Relaxed structures from a DFT study of the gas-phase ligand exchange GeCl4 + AlI3 → GeCl3I + AlClI2

They can include metastable forms and fragments. Learned potentials proposed many of the starting structures.

A free molecule (3 Cl, 1 Ge and 1 I atoms, singlet), relaxed in ωB97X-D3(BJ):
5
pbc="F F F"
Cl 1.332 1.564 -0.569
Ge -0.002 0.008 -0.042
Cl -1.955 0.584 -0.618
Cl 0.53 -1.724 -1.136
I 0.094 -0.433 2.363

The products' complex (1 Al, 4 Cl, 1 Ge and 3 I atoms, singlet), relaxed in ωB97X-D3(BJ):
9
pbc="F F F"
Cl 0.065 -0.089 3.666
Ge -0.236 0.612 1.699
Cl 0.989 -0.787 0.532
Cl 0.658 2.5 1.5
Cl -0.199 1.404 -1.861
Al 0.328 -0.63 -1.829
I -1.513 -2.242 -1.939
I 2.473 -1.277 -2.807
I -2.564 0.51 1.038
